Relaxed surfaces of GdAl23Si5GeO48 (Pm)

Miller indices refer to the conventional cell with roughly a = 11.9 Å, b = 8.6 Å, c = 9.1 Å, beta = 125.2°. A slab's termination, or an adsorbate's site, needn't be the most stable one. Unless it was free, the lattice is the bulk crystal's, which may come from another functional.

A (001) slab (46 Al, 2 Gd, 2 Ge, 96 O and 10 Si atoms, net moment 14 μB), relaxed in r2SCAN with the first 55 atoms held:
156
Lattice="8.5689 0 0 0 11.8771 0 0 0 29.2864" pbc="T T F"
O 0 3.871 12.296
O 2.871 3.857 12.316
O 5.698 3.857 12.316
O 1.459 9.746 12.296
O 7.11 9.746 12.296
O 4.284 9.764 12.336
Al 1.389 11.658 12.996
Al 7.18 11.658 12.996
Al 0 5.678 13.074
Al 2.851 5.737 13.069
Al 5.718 5.737 13.069
Al 4.284 11.635 13.055
O 1.442 1.611 13.407
O 7.127 1.611 13.407
O 4.284 1.614 13.476
Al 0 2.56 13.531
O 2.849 7.58 13.513
O 5.72 7.58 13.513
Al 2.851 2.591 13.606
Al 5.718 2.591 13.606
Al 1.451 8.599 13.598
Al 7.118 8.599 13.598
O 0 7.589 13.655
Al 4.284 8.556 13.657
O 4.284 5.368 14.137
O 1.425 5.313 14.167
O 7.144 5.313 14.167
O 0 11.235 14.192
O 2.828 11.214 14.163
O 5.741 11.214 14.163
O 0 3.378 15.094
O 2.789 3.441 15.137
O 5.78 3.441 15.137
O 1.407 9.371 15.211
O 4.284 9.431 15.197
O 7.161 9.371 15.211
Si 1.393 4.439 15.721
Si 7.176 4.439 15.721
Ge 4.284 4.55 15.747
Si 2.881 10.506 15.731
Si 5.688 10.506 15.731
Si 0 10.607 15.742
O 0 5.39 16.236
O 4.284 11.571 16.244
O 2.743 5.59 16.312
O 5.826 5.59 16.312
Gd 0 7.537 16.277
O 1.415 11.552 16.285
O 7.154 11.552 16.285
O 1.442 3.651 17.26
O 4.284 3.701 17.341
O 7.127 3.651 17.26
O 0 9.733 17.28
O 2.873 9.794 17.302
O 5.696 9.794 17.302
O 2.777 10.453 7.515
O 5.792 10.453 7.515
O 1.421 4.854 7.683
O 4.284 4.89 7.665
O 7.148 4.854 7.683
O 0 10.762 7.676
Ge 4.284 10.863 8.344
Si 1.469 10.893 8.411
Si 7.1 10.893 8.411
Si 2.866 5.145 8.47
Si 5.702 5.145 8.47
Si 0 5.178 8.454
O 1.729 0.553 8.835
O 6.84 0.553 8.834
O 4.285 0.585 9.055
O 0 6.643 9.096
O 2.838 6.648 9.057
O 5.73 6.648 9.057
Gd 0 1.911 9.232
O 0 4.191 9.769
O 2.871 4.247 9.81
O 5.698 4.246 9.81
O 1.43 10.089 9.811
O 7.139 10.089 9.811
O 4.285 9.992 9.852
Al 2.889 1.159 10.277
Al 5.68 1.159 10.277
Al 4.284 7.188 10.338
Al 1.428 7.203 10.351
Al 7.141 7.203 10.351
O 4.284 2.195 10.747
O 1.546 2.261 10.661
O 7.023 2.261 10.661
O 2.855 8.123 10.857
O 5.714 8.123 10.857
O 0 8.155 10.871
Al 1.481 3.996 11.113
Al 4.284 3.963 11.069
Al 7.087 3.996 11.113
Al 2.866 9.895 11.094
Al 5.703 9.895 11.094
Al 0 9.965 11.093
O 1.417 5.865 11.629
O 4.284 5.864 11.62
O 7.152 5.865 11.629
O 2.869 11.766 11.608
O 5.7 11.766 11.609
O 0 11.711 11.719
Al 4.284 0.617 17.738
Al 1.458 0.466 17.9
Al 7.111 0.466 17.9
O 0 1.362 17.875
O 2.835 1.515 17.861
O 5.734 1.515 17.861
Al 2.767 6.414 17.901
Al 5.802 6.414 17.901
O 4.284 7.302 17.897
O 1.449 7.548 17.924
O 7.12 7.548 17.924
Al 4.284 9.064 18.338
Al 0 3.097 18.365
Al 2.787 3.328 18.434
Al 5.782 3.328 18.434
Al 1.493 9.362 18.48
Al 7.076 9.362 18.48
O 2.771 5.187 19.169
O 5.798 5.187 19.168
O 1.522 11.138 19.179
O 7.047 11.138 19.179
O 4.284 11.797 19.377
O 1.394 2.908 19.601
O 7.175 2.908 19.601
O 2.951 9.082 19.586
O 5.618 9.082 19.586
O 4.284 2.979 19.745
O 0 9.014 19.654
O 0 5.512 20.099
Al 0 7.365 20.36
Al 4.284 1.376 20.529
Al 2.819 11.024 20.601
Al 5.75 11.024 20.601
Al 1.706 5.331 20.661
Al 6.863 5.332 20.661
Al 0 10.6 20.848
Al 4.284 4.421 20.91
O 0 0.546 20.987
Al 1.23 1.942 21.142
Al 7.339 1.941 21.142
O 1.605 7.142 21.076
O 6.963 7.142 21.076
O 2.727 0.979 21.19
O 5.842 0.979 21.19
Al 2.79 8.519 21.309
Al 5.778 8.519 21.309
O 1.611 10.007 21.545
O 6.957 10.007 21.545
O 4.284 10.487 21.454
O 2.763 4.442 21.674
O 5.804 4.442 21.674
O 4.284 7.792 21.79
O 0 2.844 21.972

A (20-1) slab (46 Al, 2 Gd, 2 Ge, 96 O and 10 Si atoms, net moment 14 μB), relaxed in r2SCAN with the first 63 atoms held:
156
Lattice="8.5689 0 0 0 14.8753 0 0 0 27.6748" pbc="T T F"
Al 1.389 2.83 11.741
Al 4.284 2.769 11.725
Al 7.18 2.83 11.741
O 0 4.024 11.718
O 0 7.012 11.721
Al 0 10.186 11.707
O 2.857 4.098 11.812
O 5.712 4.098 11.812
Al 2.851 10.197 11.765
Al 5.718 10.197 11.765
O 2.743 6.955 11.928
O 5.826 6.955 11.928
O 1.417 11.525 11.861
O 4.284 11.522 11.852
O 7.152 11.525 11.861
O 1.415 14.421 11.948
O 7.154 14.421 11.948
O 4.284 14.464 11.963
Al 2.784 5.498 12.937
Al 5.785 5.498 12.937
Al 4.284 12.964 12.906
Al 1.424 12.961 12.96
Al 7.145 12.961 12.96
O 4.284 2.526 13.611
O 1.442 2.595 13.602
O 7.127 2.595 13.602
O 2.849 9.93 13.643
O 5.72 9.93 13.643
O 0 9.79 13.665
O 4.284 5.465 13.888
Gd 0 7.174 13.862
O 0 12.843 13.928
O 2.87 12.886 13.899
O 5.699 12.886 13.899
O 1.491 5.588 14.073
O 7.078 5.588 14.073
Al 2.851 2.49 14.597
Al 5.718 2.49 14.597
Al 0 2.562 14.559
Al 4.284 9.879 14.628
Al 1.451 9.942 14.665
Al 7.118 9.942 14.665
O 0 1.083 15.522
O 2.789 1.046 15.588
O 5.78 1.046 15.588
O 1.407 8.409 15.587
O 4.284 8.429 15.645
O 7.161 8.409 15.587
O 0 3.915 15.746
O 2.871 3.894 15.735
O 5.698 3.894 15.735
O 1.459 11.347 15.684
O 4.284 11.309 15.705
O 7.11 11.347 15.684
Al 1.463 5.198 15.848
Al 4.284 5.245 15.774
Al 7.105 5.198 15.848
Al 2.844 12.665 15.776
Al 5.725 12.665 15.776
Al 0 12.703 15.911
O 1.442 13.829 15.998
O 7.127 13.829 15.998
O 4.284 13.753 16.056
O 0 1.955 7.736
O 2.861 1.983 7.733
O 5.708 1.983 7.733
O 1.432 9.671 7.712
O 7.137 9.671 7.712
O 4.284 9.52 7.765
Al 0 9.472 8.528
Al 1.43 1.925 8.575
Al 4.284 1.912 8.579
Al 7.139 1.925 8.575
Al 2.838 9.45 8.568
Al 5.731 9.45 8.568
O 0 8.01 9.632
O 1.451 3.411 9.723
O 7.118 3.411 9.723
O 2.775 7.992 9.689
O 5.794 7.992 9.689
O 1.435 0.498 9.769
O 4.284 0.508 9.781
O 7.134 0.498 9.769
O 4.284 3.381 9.789
O 0 10.866 9.831
O 2.856 10.869 9.83
O 5.713 10.869 9.83
Al 2.835 4.611 9.991
Al 5.734 4.611 9.991
O 1.438 5.834 9.993
O 4.284 5.767 10.007
O 7.131 5.834 9.993
Al 0 4.656 10.069
Al 1.429 12.107 10.065
Al 4.284 12.099 10.062
Al 7.14 12.107 10.065
O 0 13.267 10.12
O 2.861 13.268 10.15
O 5.707 13.268 10.15
Si 1.388 7.47 10.672
Ge 4.284 7.467 10.733
Si 7.181 7.47 10.672
Si 0 0.069 10.791
Si 2.848 0.085 10.794
Si 5.721 0.085 10.794
O 0 1.622 11.499
O 2.837 1.671 11.493
O 5.732 1.671 11.493
O 1.422 9.08 11.493
O 4.284 9.118 11.527
O 7.147 9.08 11.493
O 2.877 6.339 16.197
O 5.692 6.339 16.197
O 0 6.357 16.153
Si 1.397 0.536 16.692
Si 7.172 0.536 16.692
Ge 4.284 0.52 16.809
Si 2.885 7.937 16.817
Si 5.684 7.937 16.817
Si 0 7.94 16.911
O 0 9.578 17.443
O 2.836 9.611 17.42
O 5.733 9.611 17.42
O 1.431 2.207 17.477
O 7.138 2.207 17.477
Al 0 3.359 17.484
Al 2.858 3.379 17.519
Al 5.71 3.379 17.519
Al 1.397 10.816 17.49
Al 4.284 10.787 17.479
Al 7.172 10.816 17.49
O 4.284 2.221 17.563
O 0 0.158 17.702
O 0 11.962 17.651
O 2.729 0.046 17.834
O 5.84 0.046 17.834
O 1.427 4.602 17.779
O 4.284 4.594 17.799
O 7.142 4.602 17.779
O 2.837 12.004 17.761
O 5.732 12.004 17.761
O 1.43 7.511 17.853
O 4.284 7.54 17.876
O 7.139 7.511 17.853
Al 2.798 13.45 18.932
Al 5.771 13.45 18.932
Al 1.435 6.047 18.987
Al 7.134 6.047 18.987
Al 4.284 6.051 18.979
O 4.284 13.42 19.689
O 0 5.939 19.825
O 2.859 5.947 19.836
O 5.71 5.947 19.836
Gd 0 14.761 19.942
O 1.484 13.436 19.992
O 7.085 13.436 19.992
